Relaxed structures: P213 FeSi(100) on I-42m Cu2ZnSiTe4(001)

2 cells of FeSi(100) on 1 of Cu2ZnSiTe4(001), with [011] along [100]; the film is strained by −4.3% and −4.3% in the plane and +4.1% along its normal. The learned potential PET-MAD placed the film on the substrate, for up to three pairs of terminations. DFT then relaxed up to 6 Å on each side of the interface, with the rest of the substrate held and the rest of the film rigid, and the same atoms of each slab alone.

The interface (8 Cu, 44 Fe, 48 Si, 16 Te and 4 Zn atoms), relaxed in r2SCAN+rVV10:
120
Lattice="5.952 0 0 0 5.952 0 0 0 60.48" pbc="T T F"
Cu 2.96 0.035 6.634
Te 4.754 1.608 6.77
Te 1.218 4.357 6.77
Zn 2.974 2.969 8.271
Si 5.948 5.951 8.344
Te 1.46 1.437 9.872
Te 4.487 4.514 9.869
Cu 2.976 0 11.299
Cu 0 2.976 11.299
Te 4.416 1.536 12.724
Te 1.536 4.416 12.724
Zn 0 0 14.26
Si 2.976 2.976 14.26
Te 1.536 1.536 15.796
Te 4.416 4.416 15.796
Cu 2.976 0 17.221
Cu 0 2.976 17.221
Te 4.512 1.44 18.647
Te 1.44 4.512 18.647
Si 0 0 20.183
Zn 2.976 2.976 20.183
Te 1.44 1.44 21.719
Te 4.512 4.512 21.719
Cu 2.976 0 23.144
Cu 0 2.976 23.144
Te 4.422 1.536 24.544
Te 1.577 4.37 24.563
Zn 0.024 5.92 26.007
Si 3.019 2.955 26.174
Te 1.416 1.534 27.627
Te 4.239 4.742 27.632
Cu 0.292 3.583 28.745
Fe 1.341 1.705 30.095
Fe 4.352 4.63 30.095
Si 5.199 0.751 30.242
Si 2.271 3.748 30.257
Si 2.759 0.117 30.865
Si 5.685 3.06 31.016
Fe 3.663 2.208 31.213
Fe 0.722 5.192 31.161
Fe 4.475 0.127 32.406
Si 0.697 1.048 32.436
Fe 1.502 3.108 32.41
Si 3.66 4.036 32.454
Si 3.089 1.625 33.319
Si 0.11 4.616 33.301
Fe 5.143 2.445 33.429
Fe 2.161 5.42 33.425
Fe 1.334 1.613 34.66
Fe 4.312 4.589 34.661
Si 5.144 0.678 34.755
Si 2.166 3.656 34.757
Si 2.734 0.115 35.564
Si 5.71 3.091 35.564
Fe 3.662 2.265 35.685
Fe 0.686 5.241 35.685
Fe 4.485 0.111 36.936
Fe 1.509 3.087 36.936
Si 0.686 1.038 37.06
Si 3.662 4.014 37.06
Si 3.088 1.608 37.854
Si 0.112 4.584 37.854
Fe 5.138 2.433 37.974
Fe 2.162 5.409 37.974
Fe 1.339 1.617 39.23
Fe 4.314 4.593 39.23
Si 5.139 0.688 39.35
Si 2.163 3.664 39.35
Si 2.734 0.115 40.143
Si 5.71 3.091 40.143
Fe 3.662 2.265 40.265
Fe 0.686 5.241 40.265
Fe 4.485 0.111 41.516
Fe 1.509 3.087 41.516
Si 0.686 1.038 41.64
Si 3.662 4.014 41.64
Si 3.088 1.608 42.434
Si 0.112 4.584 42.434
Fe 5.138 2.433 42.554
Fe 2.162 5.409 42.554
Fe 1.339 1.617 43.81
Fe 4.314 4.593 43.81
Si 5.139 0.688 43.929
Si 2.163 3.664 43.929
Si 2.734 0.115 44.723
Si 5.71 3.091 44.723
Fe 3.662 2.265 44.845
Fe 0.686 5.241 44.845
Fe 4.485 0.111 46.095
Fe 1.509 3.087 46.095
Si 0.686 1.038 46.22
Si 3.662 4.014 46.22
Si 3.088 1.608 47.014
Si 0.112 4.584 47.014
Fe 5.138 2.433 47.134
Fe 2.162 5.409 47.134
Fe 1.339 1.617 48.389
Fe 4.314 4.593 48.389
Si 5.139 0.688 48.509
Si 2.163 3.664 48.509
Si 2.734 0.118 49.299
Si 5.71 3.094 49.299
Fe 3.66 2.263 49.418
Fe 0.684 5.239 49.418
Fe 4.493 0.126 50.656
Fe 1.517 3.102 50.656
Si 0.691 1.055 50.754
Si 3.667 4.031 50.754
Si 3.102 1.629 51.612
Si 0.126 4.605 51.612
Fe 5.154 2.455 51.665
Fe 2.178 5.431 51.665
Fe 1.288 1.611 52.892
Fe 4.264 4.587 52.892
Si 5.109 0.701 53.139
Si 2.134 3.677 53.139
Fe 3.695 2.267 53.834
Fe 0.719 5.243 53.834
Si 2.794 0.168 53.88
Si 5.771 3.144 53.88

The strained slab of P213 FeSi(100) alone (44 Fe and 44 Si atoms), relaxed in r2SCAN+rVV10:
88
Lattice="5.952 0 0 0 5.952 0 0 0 38.4" pbc="T T F"
Si 5.165 0.706 7.351
Fe 1.322 1.602 7.398
Si 2.189 3.682 7.351
Fe 4.298 4.578 7.398
Si 2.754 0.06 8.097
Si 5.73 3.036 8.097
Fe 3.661 2.212 8.345
Fe 0.685 5.188 8.345
Fe 4.484 0.127 9.57
Si 0.686 1.045 9.619
Fe 1.508 3.103 9.57
Si 3.662 4.021 9.619
Si 3.088 1.621 10.476
Si 0.112 4.598 10.476
Fe 5.139 2.437 10.587
Fe 2.163 5.413 10.587
Fe 1.338 1.607 11.826
Fe 4.314 4.583 11.826
Si 5.146 0.674 11.921
Si 2.17 3.65 11.921
Si 2.738 0.108 12.727
Si 5.714 3.084 12.727
Fe 3.665 2.258 12.848
Fe 0.689 5.234 12.848
Fe 4.488 0.104 14.099
Fe 1.512 3.08 14.099
Si 0.689 1.031 14.223
Si 3.665 4.007 14.223
Si 3.092 1.601 15.017
Si 0.115 4.577 15.017
Fe 5.141 2.426 15.137
Fe 2.165 5.402 15.137
Fe 1.342 1.61 16.393
Fe 4.318 4.586 16.393
Si 5.142 0.681 16.513
Si 2.166 3.657 16.513
Si 2.738 0.108 17.306
Si 5.714 3.084 17.306
Fe 3.665 2.258 17.428
Fe 0.689 5.234 17.428
Fe 4.488 0.104 18.679
Fe 1.512 3.08 18.679
Si 0.689 1.031 18.803
Si 3.665 4.007 18.803
Si 3.092 1.601 19.597
Si 0.115 4.577 19.597
Fe 5.141 2.426 19.717
Fe 2.165 5.402 19.717
Fe 1.342 1.61 20.973
Fe 4.318 4.586 20.973
Si 5.142 0.681 21.092
Si 2.166 3.657 21.092
Si 2.738 0.108 21.886
Si 5.714 3.084 21.886
Fe 3.665 2.258 22.008
Fe 0.689 5.234 22.008
Fe 4.488 0.104 23.258
Fe 1.512 3.08 23.258
Si 0.689 1.031 23.383
Si 3.665 4.007 23.383
Si 3.092 1.601 24.177
Si 0.115 4.577 24.177
Fe 5.141 2.426 24.297
Fe 2.165 5.402 24.297
Fe 1.342 1.61 25.552
Fe 4.318 4.586 25.552
Si 5.142 0.681 25.672
Si 2.166 3.657 25.672
Si 2.737 0.111 26.462
Si 5.713 3.087 26.462
Fe 3.664 2.256 26.581
Fe 0.688 5.232 26.581
Fe 4.497 0.119 27.819
Fe 1.52 3.095 27.819
Si 0.695 1.048 27.917
Si 3.671 4.024 27.917
Si 3.106 1.622 28.775
Fe 5.158 2.448 28.828
Si 0.13 4.598 28.775
Fe 2.182 5.424 28.828
Fe 1.292 1.604 30.055
Fe 4.268 4.58 30.055
Si 5.113 0.694 30.302
Si 2.137 3.67 30.302
Si 2.798 0.161 31.043
Fe 3.698 2.26 30.997
Si 5.774 3.137 31.043
Fe 0.722 5.236 30.997
